Relaxed surfaces of Pt3Te2 (R-3m)

Miller indices refer to the conventional cell with roughly a = 3.9 Å, c = 25.2 Å. A slab's termination, or an adsorbate's site, needn't be the most stable one. Unless it was free, the lattice is the bulk crystal's, which may come from another functional.

A (0001) slab (6 Pt and 4 Te atoms), relaxed in RPBE:
10
Lattice="4.0189 0 0 -2.0095 3.4805 0 0 0 27.1608" pbc="T T F"
Te 0 0 6.604
Pt 2.009 1.16 7.803
Pt 0 2.32 9.208
Pt 0 0 10.623
Te 2.009 1.16 11.82
Te 0 2.32 15.34
Pt 0 0 16.537
Pt 2.009 1.16 17.953
Pt 0 2.32 19.357
Te 0 0 20.556

A (0001) slab with H added as an adsorbate (1 H, 18 Pt and 12 Te atoms), relaxed in RPBE with the first 15 atoms held:
31
Lattice="0 6.961 0 -6.0284 3.4805 0 0 0 27.1608" pbc="T T F"
Te 0 0 5.354
Te -2.009 3.48 5.354
Te -4.019 6.961 5.354
Pt -2.009 1.16 6.553
Pt -4.019 4.641 6.553
Pt 0 4.641 6.553
Pt -4.019 2.32 7.958
Pt 0 2.32 7.958
Pt -2.009 5.801 7.958
Pt 0 0 9.373
Pt -2.009 3.48 9.373
Pt -4.019 6.961 9.373
Te -2.009 1.16 10.57
Te -4.019 4.641 10.57
Te 0 4.641 10.57
Te -4.099 2.413 15.538
Te -1.931 5.738 15.574
Te -0.129 2.192 15.692
Pt -4.027 6.952 16.557
Pt -2.078 3.489 16.917
Pt -0.044 6.869 17.046
Pt -4.105 4.873 18.237
H -2.914 2.595 18.349
Pt -5.868 7.888 18.26
Pt -2.182 7.96 18.276
Pt -4.112 2.567 19.75
Pt -1.806 5.599 19.673
Pt -0.273 2.12 19.831
Te -4.05 6.91 20.097
Te -2.073 3.458 21.151
Te -0.096 6.873 21.166

A (0001) slab with H added as an adsorbate (1 H, 18 Pt and 12 Te atoms), relaxed in RPBE with the first 15 atoms held:
31
Lattice="0 6.961 0 -6.0284 3.4805 0 0 0 27.1608" pbc="T T F"
Te 0 0 5.354
Te -2.009 3.48 5.354
Te -4.019 6.961 5.354
Pt -2.009 1.16 6.553
Pt -4.019 4.641 6.553
Pt 0 4.641 6.553
Pt -4.019 2.32 7.958
Pt 0 2.32 7.958
Pt -2.009 5.801 7.958
Pt 0 0 9.373
Pt -2.009 3.48 9.373
Pt -4.019 6.961 9.373
Te -2.009 1.16 10.57
Te -4.019 4.641 10.57
Te 0 4.641 10.57
Te -0.025 2.459 15.343
Te -2.142 5.753 15.343
Te -3.888 2.245 15.357
Pt -6.023 3.478 16.248
Pt -2.009 3.524 16.739
Pt -4.056 6.939 16.739
Pt -1.82 1.051 17.85
Pt -4.255 4.491 17.976
Pt -6.017 8.401 17.976
H -2.346 1.354 19.406
Pt -0.03 2.608 19.373
Pt -2.273 5.683 19.373
Pt -3.814 2.202 19.517
Te -0.023 0.013 19.891
Te -1.986 3.574 20.841
Te -4.088 6.894 20.841

A (0001) slab with H added as an adsorbate (1 H, 18 Pt and 12 Te atoms), relaxed in RPBE with the first 15 atoms held:
31
Lattice="0 6.961 0 -6.0284 3.4805 0 0 0 27.1608" pbc="T T F"
Te 0 0 5.354
Te -2.009 3.48 5.354
Te -4.019 6.961 5.354
Pt -2.009 1.16 6.553
Pt -4.019 4.641 6.553
Pt 0 4.641 6.553
Pt -4.019 2.32 7.958
Pt 0 2.32 7.958
Pt -2.009 5.801 7.958
Pt 0 0 9.373
Pt -2.009 3.48 9.373
Pt -4.019 6.961 9.373
Te -2.009 1.16 10.57
Te -4.019 4.641 10.57
Te 0 4.641 10.57
Te -4.018 2.319 15.495
Te -2.008 5.8 15.495
Te -6.027 5.8 16.464
Pt -2.296 3.646 16.913
Pt -3.73 7.126 16.914
Pt -6.027 10.109 16.914
Pt -1.712 1.33 18.342
Pt -4.313 4.811 18.342
Pt -6.027 7.779 18.342
Pt -4.018 2.32 19.432
Pt -2.008 5.8 19.432
Pt -6.027 5.8 20.211
Te -2.243 3.616 20.876
Te -3.782 7.096 20.876
Te -6.027 10.169 20.876
H -6.027 5.8 21.789

A (0001) slab (18 Pt and 12 Te atoms), relaxed in RPBE with the first 15 atoms held:
30
Lattice="0 6.961 0 -6.0284 3.4805 0 0 0 27.1608" pbc="T T F"
Te 0 0 5.354
Te -2.009 3.48 5.354
Te -4.019 6.961 5.354
Pt -2.009 1.16 6.553
Pt -4.019 4.641 6.553
Pt 0 4.641 6.553
Pt -4.019 2.32 7.958
Pt 0 2.32 7.958
Pt -2.009 5.801 7.958
Pt 0 0 9.373
Pt -2.009 3.48 9.373
Pt -4.019 6.961 9.373
Te -2.009 1.16 10.57
Te -4.019 4.641 10.57
Te 0 4.641 10.57
Te -0.043 2.303 15.742
Te -3.932 2.529 15.743
Te -1.792 5.784 15.742
Pt -3.932 7.019 16.61
Pt -1.922 3.539 17.149
Pt -5.941 3.539 17.15
Pt -3.931 4.953 18.323
Pt -5.721 8.052 18.323
Pt -2.143 8.052 18.323
Pt -0.179 2.225 19.796
Pt -3.932 2.685 19.797
Pt -1.656 5.706 19.797
Te -3.932 7.019 20.099
Te -5.941 3.539 21.201
Te -1.922 3.539 21.2

A (0001) slab with O2H added as an adsorbate (1 H, 2 O, 18 Pt and 12 Te atoms), relaxed in RPBE with the first 15 atoms held:
33
Lattice="0 6.961 0 -6.0284 3.4805 0 0 0 27.1608" pbc="T T F"
Te 0 0 5.354
Te -2.009 3.48 5.354
Te -4.019 6.961 5.354
Pt -2.009 1.16 6.553
Pt -4.019 4.641 6.553
Pt 0 4.641 6.553
Pt -4.019 2.32 7.958
Pt 0 2.32 7.958
Pt -2.009 5.801 7.958
Pt 0 0 9.373
Pt -2.009 3.48 9.373
Pt -4.019 6.961 9.373
Te -2.009 1.16 10.57
Te -4.019 4.641 10.57
Te 0 4.641 10.57
Te -2.124 5.704 15.835
Te -6.014 5.917 15.874
Te -3.881 9.187 15.866
Pt -6.024 10.407 16.697
Pt -1.997 3.467 17.254
Pt -3.995 6.936 17.252
Pt -1.778 1.033 18.413
Pt -4.233 4.493 18.398
Pt -5.998 8.33 18.415
Pt -2.228 5.644 19.826
Pt -3.774 2.185 19.869
Pt -6.001 6.035 19.891
Te -0.007 6.923 20.344
Te -1.993 3.478 21.248
Te -3.979 6.948 21.242
O -0.316 6.699 22.508
O -5.255 3.784 23.288
H -5.651 4.628 23.581

A (0001) slab with O2H added as an adsorbate (1 H, 2 O, 18 Pt and 12 Te atoms), relaxed in RPBE with the first 15 atoms held:
33
Lattice="0 6.961 0 -6.0284 3.4805 0 0 0 27.1608" pbc="T T F"
Te 0 0 5.354
Te -2.009 3.48 5.354
Te -4.019 6.961 5.354
Pt -2.009 1.16 6.553
Pt -4.019 4.641 6.553
Pt 0 4.641 6.553
Pt -4.019 2.32 7.958
Pt 0 2.32 7.958
Pt -2.009 5.801 7.958
Pt 0 0 9.373
Pt -2.009 3.48 9.373
Pt -4.019 6.961 9.373
Te -2.009 1.16 10.57
Te -4.019 4.641 10.57
Te 0 4.641 10.57
Te -5.954 5.698 14.327
Te -4.227 9.191 14.3
Te -2.024 5.903 14.399
Pt -2.073 3.398 15.195
Pt -4.081 6.948 15.687
Pt -0.007 6.958 15.782
Pt -2.066 1.327 16.928
Pt -0.327 4.451 16.936
Pt -3.771 4.551 16.925
Pt -5.826 5.586 18.349
Pt -4.417 9.168 18.257
Pt -2.008 6.075 18.502
Te -2.089 3.416 18.756
Te -4.119 7.014 19.687
Te -0.093 0.086 19.953
O -1.161 1.523 21.3
H -2.305 7.598 22.545
O -1.378 0.945 22.612
